Relaxed structures from a DFT study of the Σ31 (7-32)[11-2] symmetric tilt grain boundary in fcc Ir

They can include metastable forms and reference structures, such as a clean host or a free molecule. Learned potentials proposed many of the starting structures, and made any amorphous part.

One form of the boundary (Ir98), relaxed in r2SCAN:
98
Lattice="4.7091 0 0 -1.5697 12.3599 0 0 0 24.4474" pbc="T T T"
Ir 3.152 5.151 0.28
Ir 3.942 2.539 0.522
Ir 0 0 0.728
Ir -0.803 9.821 0.933
Ir -0.013 7.209 1.175
Ir 0.811 4.543 1.472
Ir 1.579 1.961 1.763
Ir 0.781 11.769 1.956
Ir 1.549 9.22 2.162
Ir 2.346 6.593 2.377
Ir 3.175 3.949 2.67
Ir 3.922 1.381 3.006
Ir 3.126 11.199 3.193
Ir -0.82 8.614 3.322
Ir 0.023 5.961 3.565
Ir 0.807 3.381 3.962
Ir 1.541 0.808 4.353
Ir 1.542 8.005 4.542
Ir 0.747 10.579 4.455
Ir 2.383 5.373 4.744
Ir 3.212 2.819 5.15
Ir 3.862 0.153 5.433
Ir 3.105 9.936 5.539
Ir -0.801 7.359 5.593
Ir 0.396 1.899 6.839
Ir 1.582 4.03 6.839
Ir 3.964 4.939 6.839
Ir 1.453 6.689 6.839
Ir 0.734 9.287 6.839
Ir -0.087 11.873 6.839
Ir -0.801 7.359 8.086
Ir 3.105 9.936 8.14
Ir 3.862 0.153 8.246
Ir 3.212 2.819 8.529
Ir 2.383 5.373 8.935
Ir 1.542 8.005 9.136
Ir 0.747 10.579 9.224
Ir 1.541 0.808 9.326
Ir 0.807 3.381 9.717
Ir 0.023 5.961 10.114
Ir -0.82 8.614 10.357
Ir 3.126 11.199 10.486
Ir 3.922 1.381 10.673
Ir 3.175 3.949 11.009
Ir 2.346 6.593 11.301
Ir 1.549 9.22 11.516
Ir 0.781 11.769 11.723
Ir 1.579 1.961 11.916
Ir 0.811 4.543 12.207
Ir -0.013 7.209 12.504
Ir -0.803 9.821 12.746
Ir 0 0 12.951
Ir 3.942 2.539 13.157
Ir 3.152 5.151 13.398
Ir 2.328 7.817 13.695
Ir 1.56 10.399 13.987
Ir 2.359 0.591 14.179
Ir 1.59 3.14 14.386
Ir 0.793 5.767 14.601
Ir -0.035 8.411 14.893
Ir -0.783 10.979 15.23
Ir 0.013 1.161 15.416
Ir 3.959 3.745 15.546
Ir 3.116 6.399 15.789
Ir 2.332 8.979 16.185
Ir 1.598 11.551 16.577
Ir 2.392 1.781 16.678
Ir 1.598 4.355 16.766
Ir 0.756 6.987 16.967
Ir -0.072 9.541 17.374
Ir -0.723 12.207 17.657
Ir 0.035 2.424 17.763
Ir 3.94 5.001 17.817
Ir 3.226 0.486 19.063
Ir 2.405 3.073 19.063
Ir 1.687 5.671 19.063
Ir -0.824 7.42 19.063
Ir 1.557 8.33 19.063
Ir 2.744 10.461 19.063
Ir 3.94 5.001 20.31
Ir 0.035 2.424 20.363
Ir -0.723 12.207 20.469
Ir -0.072 9.541 20.752
Ir 0.756 6.987 21.159
Ir 2.392 1.781 21.448
Ir 1.598 4.355 21.36
Ir 1.598 11.551 21.549
Ir 2.332 8.979 21.941
Ir 3.116 6.399 22.338
Ir 3.959 3.745 22.581
Ir 0.013 1.161 22.71
Ir -0.783 10.979 22.897
Ir -0.035 8.411 23.233
Ir 0.793 5.767 23.525
Ir 1.59 3.14 23.74
Ir 2.359 0.591 23.947
Ir 1.56 10.399 24.14
Ir 2.328 7.817 24.431

One form of the boundary (Ir94), relaxed in r2SCAN:
94
Lattice="4.7091 0 0 -1.5697 12.3599 0 0 0 23.508" pbc="T T T"
Ir 3.125 8.175 0.244
Ir 3.925 5.585 0.401
Ir 0.011 2.977 0.588
Ir 0.808 0.384 0.898
Ir -0.01 10.17 1.231
Ir 0.77 7.602 1.435
Ir 1.55 4.998 1.573
Ir 2.385 2.377 1.79
Ir 1.582 12.173 2.18
Ir 2.32 9.579 2.586
Ir 3.114 6.971 2.698
Ir 3.914 4.396 2.788
Ir 0.027 1.787 2.98
Ir -0.725 11.605 3.357
Ir -0.066 8.919 3.662
Ir 1.569 3.752 3.839
Ir 0.762 6.33 3.781
Ir 3.952 0.425 5.083
Ir 1.619 1.332 5.083
Ir 3.823 3.084 5.083
Ir 3.095 5.69 5.083
Ir 2.26 8.298 5.083
Ir 1.127 10.689 5.083
Ir 1.569 3.752 6.326
Ir 0.762 6.33 6.384
Ir -0.066 8.919 6.503
Ir -0.725 11.605 6.808
Ir 0.027 1.787 7.185
Ir 3.914 4.396 7.377
Ir 3.114 6.971 7.467
Ir 2.32 9.579 7.579
Ir 1.582 12.173 7.986
Ir 2.385 2.377 8.375
Ir 1.55 4.998 8.592
Ir 0.77 7.602 8.73
Ir -0.01 10.17 8.934
Ir 0.808 0.384 9.267
Ir 0.011 2.977 9.577
Ir 3.925 5.585 9.764
Ir 3.125 8.175 9.921
Ir 2.342 10.769 10.173
Ir 3.154 1.004 10.51
Ir 2.358 3.602 10.776
Ir 1.57 6.18 10.96
Ir 0.782 8.758 11.143
Ir -0.014 11.356 11.409
Ir 0.797 1.591 11.746
Ir 0.015 4.185 11.998
Ir -0.786 6.775 12.155
Ir 3.128 9.383 12.342
Ir 2.331 11.976 12.652
Ir 3.149 2.19 12.985
Ir 2.37 4.758 13.189
Ir 1.589 7.361 13.327
Ir 0.754 9.983 13.544
Ir 1.558 0.187 13.934
Ir 0.819 2.781 14.34
Ir 0.025 5.389 14.452
Ir -0.774 7.964 14.542
Ir 3.113 10.573 14.734
Ir 3.864 0.755 15.111
Ir 3.205 3.441 15.416
Ir 2.378 6.03 15.535
Ir 1.57 8.608 15.593
Ir 2.012 1.671 16.837
Ir 0.879 4.062 16.837
Ir 0.044 6.67 16.837
Ir -0.684 9.275 16.837
Ir 1.52 11.028 16.837
Ir -0.812 11.935 16.837
Ir 2.378 6.03 18.138
Ir 1.57 8.608 18.08
Ir 3.205 3.441 18.257
Ir 3.864 0.755 18.562
Ir 3.113 10.573 18.939
Ir -0.774 7.964 19.131
Ir 0.025 5.389 19.221
Ir 0.819 2.781 19.333
Ir 1.558 0.187 19.739
Ir 0.754 9.983 20.129
Ir 1.589 7.361 20.346
Ir 2.37 4.758 20.484
Ir 3.149 2.19 20.688
Ir 2.331 11.976 21.021
Ir 3.128 9.383 21.331
Ir -0.786 6.775 21.518
Ir 0.015 4.185 21.675
Ir 0.797 1.591 21.927
Ir -0.014 11.356 22.264
Ir 0.782 8.758 22.53
Ir 1.57 6.18 22.714
Ir 2.358 3.602 22.897
Ir 3.154 1.004 23.163
Ir 2.342 10.769 23.5

One form of the boundary (Ir96), relaxed in r2SCAN:
96
Lattice="4.7091 0 0 -1.5697 12.3599 0 0 0 24.0741" pbc="T T T"
Ir 2.943 6.604 0.018
Ir 3.733 3.988 0.274
Ir 4.482 1.405 0.527
Ir -1.033 11.222 0.727
Ir -0.225 8.643 0.927
Ir 0.611 6.004 1.214
Ir 1.369 3.4 1.539
Ir 2.119 0.821 1.778
Ir 1.32 10.622 1.942
Ir 2.129 8.041 2.12
Ir 2.985 5.368 2.449
Ir 3.711 2.79 2.742
Ir 4.459 0.252 3.01
Ir -1.065 10.043 3.111
Ir -0.233 7.386 3.321
Ir 0.625 4.808 3.728
Ir 1.367 2.222 4.037
Ir 0.492 11.997 4.305
Ir 1.256 9.394 4.355
Ir 2.157 6.846 4.45
Ir 3.134 4.144 4.927
Ir 3.7 1.621 5.258
Ir 2.835 11.327 5.337
Ir -1.085 8.745 5.354
Ir 1.601 5.376 6.408
Ir 1.043 7.923 6.576
Ir 0.351 10.593 6.653
Ir 1.039 0.805 6.765
Ir 0.054 3.349 7.005
Ir -0.672 5.928 7.451
Ir 3.369 8.537 7.83
Ir 2.63 11.144 7.939
Ir 3.36 1.37 8.029
Ir 2.543 3.948 8.382
Ir 1.731 6.57 8.706
Ir 1.038 9.194 8.917
Ir 0.266 11.753 9.076
Ir 1.024 1.945 9.25
Ir 0.196 4.526 9.574
Ir -0.594 7.142 9.914
Ir 3.376 9.777 10.146
Ir 2.602 12.344 10.315
Ir 3.368 2.538 10.552
Ir 2.548 5.149 10.844
Ir 1.766 7.78 11.118
Ir 1.015 10.359 11.357
Ir 1.814 0.561 11.547
Ir 1.007 3.132 11.731
Ir 0.196 5.755 12.055
Ir -0.594 8.372 12.311
Ir -1.343 10.955 12.564
Ir 4.172 1.138 12.764
Ir 3.365 3.717 12.964
Ir 2.528 6.355 13.251
Ir 1.77 8.96 13.576
Ir 1.021 11.539 13.815
Ir 1.819 1.738 13.979
Ir 1.01 4.319 14.157
Ir 0.155 6.992 14.486
Ir -0.572 9.57 14.779
Ir -1.32 12.108 15.047
Ir 4.205 2.317 15.148
Ir 3.372 4.974 15.358
Ir 2.514 7.552 15.765
Ir 1.772 10.138 16.074
Ir 2.647 0.363 16.342
Ir 1.884 2.966 16.392
Ir 0.982 5.514 16.487
Ir 0.006 8.216 16.964
Ir -0.56 10.739 17.295
Ir 0.305 1.033 17.374
Ir 4.224 3.614 17.391
Ir 1.539 6.984 18.445
Ir 2.097 4.437 18.613
Ir 2.789 1.767 18.691
Ir 2.1 11.554 18.802
Ir 3.086 9.011 19.042
Ir 3.811 6.432 19.488
Ir -0.23 3.822 19.867
Ir 0.51 1.216 19.976
Ir -0.221 10.99 20.066
Ir 0.597 8.411 20.419
Ir 1.408 5.79 20.743
Ir 2.101 3.166 20.954
Ir 2.873 0.607 21.113
Ir 2.116 10.415 21.287
Ir 2.944 7.834 21.611
Ir 3.733 5.218 21.951
Ir -0.237 2.583 22.183
Ir 0.538 0.016 22.352
Ir -0.228 9.822 22.589
Ir 0.591 7.211 22.881
Ir 1.373 4.58 23.155
Ir 2.125 2.001 23.394
Ir 1.325 11.798 23.584
Ir 2.133 9.228 23.768

One form of the boundary (Ir186), relaxed in r2SCAN:
186
Lattice="9.4182 0 0 -1.5697 12.3599 0 0 0 23.3921" pbc="T T T"
Ir 0.849 2.838 0.106
Ir 5.547 2.831 0.101
Ir 1.637 0.236 0.41
Ir 6.34 0.268 0.423
Ir 0.8 10.043 0.831
Ir 5.511 10.043 0.825
Ir 1.606 7.412 1.071
Ir 6.321 7.404 1.072
Ir 2.406 4.813 1.221
Ir 7.109 4.804 1.223
Ir 3.199 2.227 1.396
Ir 7.907 2.236 1.445
Ir 2.401 12.023 1.707
Ir 7.117 12.013 1.769
Ir 3.181 9.43 2.03
Ir 7.878 9.421 2.073
Ir 3.958 6.82 2.249
Ir -0.75 6.825 2.253
Ir 0.053 4.227 2.393
Ir 4.763 4.217 2.416
Ir 0.857 1.627 2.641
Ir 5.555 1.628 2.649
Ir 0.053 11.404 2.969
Ir 4.754 11.404 2.976
Ir 0.823 8.812 3.241
Ir 5.532 8.821 3.256
Ir 1.608 6.228 3.441
Ir 6.315 6.227 3.435
Ir 2.414 3.631 3.608
Ir 7.11 3.64 3.632
Ir 3.211 1.038 3.879
Ir 7.908 1.041 3.9
Ir 2.402 10.814 4.198
Ir 7.099 10.82 4.24
Ir 3.171 8.234 4.466
Ir 7.875 8.22 4.493
Ir 3.965 5.639 4.629
Ir 8.673 5.623 4.625
Ir 0.058 3.023 4.799
Ir 4.771 3.018 4.843
Ir 0.847 0.417 5.134
Ir 5.571 0.409 5.149
Ir 0.035 10.212 5.461
Ir 4.745 10.209 5.484
Ir 0.806 7.649 5.667
Ir 5.53 7.646 5.678
Ir 1.592 5.045 5.79
Ir 6.304 5.056 5.801
Ir 2.429 2.395 6.024
Ir 7.127 2.402 6.025
Ir 1.631 12.215 6.361
Ir 6.338 12.207 6.47
Ir 2.375 9.617 6.784
Ir 7.105 9.641 6.828
Ir 3.151 7.023 6.923
Ir 3.939 4.419 6.998
Ir 8.654 4.434 7.007
Ir 7.878 7.04 6.951
Ir 0.103 1.853 7.171
Ir 4.779 1.781 7.253
Ir -0.571 11.646 7.63
Ir 3.914 11.629 7.634
Ir 0.039 9.035 7.945
Ir 4.712 8.962 7.91
Ir 1.602 3.757 8.039
Ir 6.297 3.761 8.042
Ir 0.805 6.371 7.997
Ir 5.509 6.366 7.995
Ir 8.882 0.524 9.226
Ir 3.857 3.107 9.25
Ir 6.326 1.09 9.311
Ir 8.552 3.081 9.264
Ir 3.127 5.676 9.284
Ir 7.813 5.687 9.286
Ir 2.296 8.286 9.3
Ir 6.98 8.35 9.308
Ir 5.799 10.857 9.349
Ir 1.359 10.898 9.496
Ir 2.237 1.112 10.006
Ir 1.54 3.711 10.488
Ir 6.238 3.679 10.504
Ir 0.747 6.313 10.572
Ir 5.457 6.293 10.581
Ir -0.072 8.939 10.648
Ir 4.646 8.884 10.652
Ir 3.813 11.547 10.899
Ir -0.809 11.523 11.004
Ir 4.659 1.716 11.27
Ir -0.011 1.765 11.375
Ir 3.893 4.361 11.567
Ir 8.594 4.363 11.557
Ir 7.82 6.955 11.645
Ir 3.094 6.949 11.663
Ir 2.301 9.529 11.797
Ir 6.999 9.522 11.802
Ir 1.508 12.092 12.119
Ir 6.211 12.124 12.106
Ir 2.338 2.317 12.521
Ir 7.048 2.317 12.527
Ir 6.243 4.948 12.767
Ir 1.528 4.956 12.768
Ir 5.443 7.547 12.917
Ir 0.739 7.556 12.919
Ir -0.059 10.124 13.141
Ir 4.65 10.133 13.092
Ir 5.447 0.337 13.403
Ir 0.732 0.347 13.465
Ir 4.667 2.929 13.726
Ir -0.03 2.939 13.769
Ir 3.89 5.54 13.945
Ir 8.598 5.535 13.949
Ir 3.085 8.143 14.112
Ir 7.795 8.133 14.089
Ir 2.294 10.732 14.345
Ir 6.992 10.733 14.337
Ir 3.095 0.956 14.672
Ir 7.795 0.956 14.665
Ir 7.025 3.548 14.937
Ir 2.316 3.539 14.952
Ir 1.533 6.132 15.131
Ir 6.24 6.132 15.137
Ir 0.739 8.72 15.328
Ir 5.435 8.729 15.304
Ir -0.06 11.319 15.596
Ir 4.637 11.321 15.575
Ir 0.75 1.54 15.936
Ir 5.447 1.546 15.894
Ir -0.027 4.14 16.189
Ir 4.678 4.126 16.162
Ir -0.825 6.737 16.321
Ir 3.884 6.721 16.325
Ir 3.078 9.341 16.539
Ir 7.79 9.337 16.495
Ir 7.002 11.943 16.83
Ir 2.278 11.951 16.845
Ir 7.813 2.148 17.157
Ir 3.103 2.15 17.18
Ir 2.319 4.714 17.374
Ir 7.042 4.711 17.363
Ir 1.544 7.303 17.497
Ir 6.256 7.315 17.486
Ir 0.722 9.958 17.721
Ir 5.419 9.965 17.72
Ir 6.217 0.145 18.057
Ir 1.51 0.153 18.166
Ir 0.743 2.719 18.524
Ir 5.473 2.743 18.48
Ir -0.029 5.32 18.647
Ir 4.698 5.336 18.619
Ir -0.805 7.926 18.703
Ir 3.91 7.941 18.694
Ir 7.746 10.507 18.867
Ir 3.07 10.579 18.949
Ir 3.935 0.731 19.33
Ir 8.419 0.714 19.326
Ir 7.809 3.325 19.641
Ir 3.137 3.398 19.606
Ir 2.339 5.994 19.691
Ir 7.044 5.989 19.693
Ir 1.551 8.599 19.738
Ir 6.246 8.603 19.735
Ir 3.992 9.253 20.946
Ir -1.034 11.835 20.922
Ir 2.05 1.503 21.045
Ir 0.869 4.01 21.004
Ir 5.553 4.074 20.996
Ir 0.035 6.673 20.982
Ir 4.722 6.684 20.98
Ir -0.703 9.279 20.96
Ir 1.523 11.269 21.007
Ir 6.49 1.462 21.192
Ir 5.612 11.248 21.702
Ir 6.309 8.649 22.184
Ir 1.61 8.681 22.2
Ir 7.921 3.421 22.344
Ir 3.202 3.476 22.348
Ir 7.102 6.046 22.268
Ir 2.392 6.067 22.277
Ir 4.035 0.813 22.595
Ir 8.657 0.837 22.701
Ir 3.189 10.644 22.966
Ir 7.86 10.595 23.071
Ir 0.028 5.405 23.341
Ir -0.746 7.997 23.253
Ir 3.956 7.999 23.263
Ir 4.755 5.411 23.359

One form of the boundary (Ir98), relaxed in r2SCAN:
98
Lattice="4.7091 0 0 -1.5697 12.3599 0 0 0 24.5151" pbc="T T T"
Ir 3.558 3.221 0.269
Ir 4.322 0.686 0.528
Ir -1.196 10.517 0.741
Ir -0.416 7.938 0.89
Ir 0.401 5.246 1.165
Ir 1.202 2.624 1.499
Ir 1.945 0.106 1.785
Ir 1.164 9.92 1.929
Ir 1.933 7.335 2.046
Ir 2.783 4.613 2.362
Ir 3.526 2.084 2.866
Ir 2.732 11.894 3.104
Ir -0.418 6.706 3.239
Ir 3.516 9.312 3.167
Ir 0.464 4.021 3.608
Ir 1.156 1.514 4.097
Ir 1.156 8.64 4.23
Ir 0.377 11.25 4.19
Ir 1.936 6.045 4.292
Ir 3.427 0.862 5.508
Ir 2.349 3.442 5.508
Ir -0.511 5.423 5.508
Ir 3.515 7.994 5.508
Ir 2.693 10.584 5.508
Ir 1.936 6.045 6.724
Ir 1.156 8.64 6.785
Ir 0.377 11.25 6.826
Ir 1.156 1.514 6.918
Ir 0.464 4.021 7.407
Ir -0.418 6.706 7.777
Ir 3.516 9.312 7.849
Ir 2.732 11.894 7.911
Ir 3.526 2.084 8.149
Ir 2.783 4.613 8.653
Ir 1.933 7.335 8.969
Ir 1.164 9.92 9.086
Ir 1.945 0.106 9.23
Ir 1.202 2.624 9.516
Ir 0.401 5.246 9.85
Ir -0.416 7.938 10.126
Ir -1.196 10.517 10.275
Ir 4.322 0.686 10.488
Ir 3.558 3.221 10.747
Ir 2.75 5.878 11.047
Ir 1.947 8.545 11.327
Ir 1.156 11.099 11.512
Ir 1.984 1.26 11.76
Ir 1.193 3.815 11.946
Ir 0.39 6.482 12.226
Ir -0.418 9.139 12.526
Ir -1.182 11.674 12.785
Ir 4.335 1.843 12.998
Ir 3.555 4.422 13.147
Ir 2.739 7.114 13.423
Ir 1.937 9.736 13.757
Ir 1.194 12.254 14.043
Ir 1.975 2.439 14.186
Ir 1.206 5.025 14.304
Ir 0.357 7.747 14.62
Ir -0.386 10.276 15.124
Ir 0.407 0.466 15.362
Ir -0.376 3.048 15.424
Ir 3.557 5.654 15.496
Ir 2.676 8.339 15.866
Ir 2.763 1.11 16.447
Ir 1.983 10.846 16.354
Ir 1.983 3.72 16.488
Ir 1.204 6.314 16.549
Ir 0.447 1.776 17.765
Ir -0.376 4.366 17.765
Ir 3.65 6.937 17.765
Ir 0.79 8.917 17.765
Ir -0.287 11.498 17.765
Ir 1.983 3.72 19.043
Ir 1.204 6.314 18.981
Ir 2.763 1.11 19.083
Ir 1.983 10.846 19.176
Ir 2.676 8.339 19.665
Ir 3.557 5.654 20.034
Ir -0.376 3.048 20.106
Ir 0.407 0.466 20.169
Ir -0.386 10.276 20.407
Ir 0.357 7.747 20.911
Ir 1.206 5.025 21.227
Ir 1.975 2.439 21.344
Ir 1.194 12.254 21.488
Ir 1.937 9.736 21.774
Ir 2.739 7.114 22.108
Ir 3.555 4.422 22.383
Ir 4.335 1.843 22.532
Ir -1.182 11.674 22.745
Ir -0.418 9.139 23.004
Ir 0.39 6.482 23.305
Ir 1.193 3.815 23.585
Ir 1.984 1.26 23.77
Ir 1.156 11.099 24.018
Ir 1.947 8.545 24.203
Ir 2.75 5.878 24.483

The cleaved cell (Ir98), relaxed in r2SCAN:
98
Lattice="4.7091 0 0 -1.5697 12.3599 0 0 0 37.4474" pbc="T T F"
Ir -0.902 7.394 6.973
Ir 3.03 9.938 7.191
Ir 3.841 0.136 7.406
Ir 3.086 2.732 7.636
Ir 2.35 5.357 7.821
Ir 1.471 7.959 7.882
Ir 0.707 10.561 8.141
Ir 1.53 0.786 8.371
Ir 0.764 3.37 8.612
Ir -0.011 5.931 8.91
Ir -0.808 8.584 9.249
Ir 3.139 11.182 9.49
Ir 3.936 1.367 9.698
Ir 3.142 3.967 9.927
Ir 2.311 6.591 10.176
Ir 1.532 9.183 10.421
Ir 0.765 11.748 10.685
Ir 1.562 1.97 10.891
Ir 0.763 4.567 11.109
Ir -0.039 7.193 11.389
Ir -0.828 9.789 11.637
Ir 4.682 -0.001 11.893
Ir 3.909 2.556 12.088
Ir 3.111 5.162 12.3
Ir 2.298 7.782 12.577
Ir 1.542 10.37 12.898
Ir 2.339 0.58 13.119
Ir 1.563 3.148 13.309
Ir 0.765 5.76 13.517
Ir -0.065 8.4 13.811
Ir -0.805 10.967 14.162
Ir -0.008 1.157 14.356
Ir 3.93 3.756 14.474
Ir 3.087 6.394 14.703
Ir 2.307 8.964 15.092
Ir 1.567 11.543 15.474
Ir 2.36 1.777 15.603
Ir 1.566 4.352 15.694
Ir 0.728 6.979 15.883
Ir -0.1 9.527 16.28
Ir -0.752 12.201 16.583
Ir 0.007 2.426 16.691
Ir 3.908 5.004 16.741
Ir 3.214 0.482 18.001
Ir 2.387 3.08 17.991
Ir 1.661 5.682 17.987
Ir -0.849 7.428 17.986
Ir 1.531 8.336 17.972
Ir 2.744 10.454 18.005
Ir 3.927 5.014 19.231
Ir 0.023 2.439 19.291
Ir -0.73 12.218 19.391
Ir -0.08 9.539 19.687
Ir 0.743 6.999 20.078
Ir 1.579 4.366 20.279
Ir 2.377 1.791 20.371
Ir 1.591 11.556 20.474
Ir 2.324 8.977 20.871
Ir 3.1 6.403 21.266
Ir 3.944 3.759 21.505
Ir 0.006 1.165 21.637
Ir -0.788 10.975 21.833
Ir -0.047 8.413 22.166
Ir 0.771 5.792 22.448
Ir 1.573 3.166 22.664
Ir 2.359 0.591 22.844
Ir 1.563 10.386 23.055
Ir 2.317 7.808 23.364
Ir 3.127 5.171 23.652
Ir 3.928 2.554 23.881
Ir 3.138 12.356 24.082
Ir -0.805 9.798 24.338
Ir -0.023 7.199 24.596
Ir 0.772 4.574 24.869
Ir 1.571 1.977 25.099
Ir 0.789 11.762 25.306
Ir 1.552 9.2 25.56
Ir 2.331 6.604 25.815
Ir 3.135 3.994 26.053
Ir 3.925 1.394 26.316
Ir 3.138 11.184 26.536
Ir -0.802 8.594 26.775
Ir -0.017 5.985 27.022
Ir 0.775 3.387 27.265
Ir 1.585 0.792 27.512
Ir 0.806 10.573 27.725
Ir 1.579 8.007 27.945
Ir 2.351 5.394 28.197
Ir 3.156 2.752 28.53
Ir 3.914 0.204 28.824
Ir 3.106 9.98 29.068
Ir -0.838 7.385 29.286
Ir 0.809 2.18 29.624
Ir -0.074 4.778 29.566
Ir -0.043 11.923 29.8
Ir 0.714 9.332 30.019
Ir 1.481 6.762 30.243
Ir 2.263 4.208 30.475

The cleaved cell (Ir98), relaxed in r2SCAN:
98
Lattice="4.7091 0 0 -1.5697 12.3599 0 0 0 37.4474" pbc="T T F"
Ir 3.729 6.139 6.619
Ir 2.253 4.237 7.498
Ir 1.408 6.789 7.676
Ir 0.669 9.35 7.998
Ir -0.105 11.934 8.24
Ir 0.762 2.166 8.414
Ir -0.065 4.72 8.544
Ir -0.917 7.424 8.799
Ir 3.057 9.993 8.987
Ir 3.854 0.192 9.224
Ir 3.103 2.756 9.482
Ir 2.272 5.392 9.836
Ir 1.488 7.999 10.079
Ir 0.745 10.584 10.3
Ir 1.534 0.801 10.535
Ir 0.722 3.379 10.769
Ir -0.092 5.986 11.016
Ir -0.873 8.591 11.248
Ir 3.079 11.178 11.514
Ir 3.87 1.393 11.727
Ir 3.068 3.988 11.983
Ir 2.267 6.601 12.219
Ir 1.488 9.204 12.48
Ir 0.728 11.763 12.739
Ir 1.521 1.964 12.961
Ir 0.712 4.569 13.163
Ir -0.092 7.21 13.438
Ir -0.869 9.81 13.721
Ir 4.647 -0.001 13.959
Ir 3.871 2.561 14.152
Ir 3.065 5.172 14.384
Ir 2.252 7.805 14.663
Ir 1.499 10.382 14.98
Ir 2.303 0.588 15.209
Ir 1.515 3.168 15.376
Ir 0.708 5.793 15.585
Ir -0.11 8.411 15.871
Ir -0.853 10.98 16.214
Ir -0.049 1.17 16.409
Ir 3.888 3.761 16.535
Ir 3.041 6.406 16.766
Ir 2.26 8.98 17.172
Ir 1.53 11.561 17.568
Ir 2.32 1.796 17.674
Ir 1.524 4.372 17.76
Ir 0.681 7.001 17.958
Ir -0.144 9.546 18.352
Ir -0.793 12.216 18.644
Ir -0.033 2.444 18.754
Ir 3.87 5.023 18.806
Ir 3.163 0.494 20.046
Ir 2.341 3.092 20.049
Ir 1.483 8.352 20.048
Ir 1.616 5.696 20.051
Ir -0.898 7.444 20.056
Ir 2.7 10.467 20.068
Ir 3.87 5.023 21.295
Ir -0.035 2.443 21.353
Ir -0.785 12.225 21.469
Ir -0.124 9.553 21.764
Ir 0.696 7.002 22.149
Ir 1.526 4.376 22.347
Ir 2.319 1.804 22.451
Ir 1.536 11.574 22.563
Ir 2.278 8.99 22.941
Ir 3.054 6.424 23.329
Ir 3.895 3.773 23.558
Ir -0.043 1.18 23.684
Ir -0.841 10.984 23.904
Ir -0.085 8.412 24.233
Ir 0.732 5.79 24.518
Ir 1.523 3.187 24.746
Ir 2.302 0.602 24.921
Ir 1.511 10.389 25.153
Ir 2.269 7.812 25.464
Ir 3.084 5.189 25.729
Ir 3.868 2.583 25.944
Ir 4.643 0.029 26.164
Ir -0.852 9.819 26.385
Ir -0.069 7.218 26.658
Ir 0.732 4.6 26.928
Ir 1.519 1.986 27.148
Ir 0.732 11.768 27.351
Ir 1.496 9.214 27.62
Ir 2.313 6.608 27.861
Ir 3.122 3.986 28.091
Ir 3.895 1.421 28.333
Ir 3.092 11.191 28.552
Ir -0.828 8.56 28.865
Ir -0.068 6.001 29.179
Ir 0.714 3.4 29.435
Ir 1.477 0.808 29.658
Ir 0.651 10.572 29.933
Ir 1.531 7.981 29.97
Ir 2.254 5.368 30.148
Ir 3.028 2.752 30.393
Ir 3.792 0.177 30.62
Ir 2.997 10.009 30.829
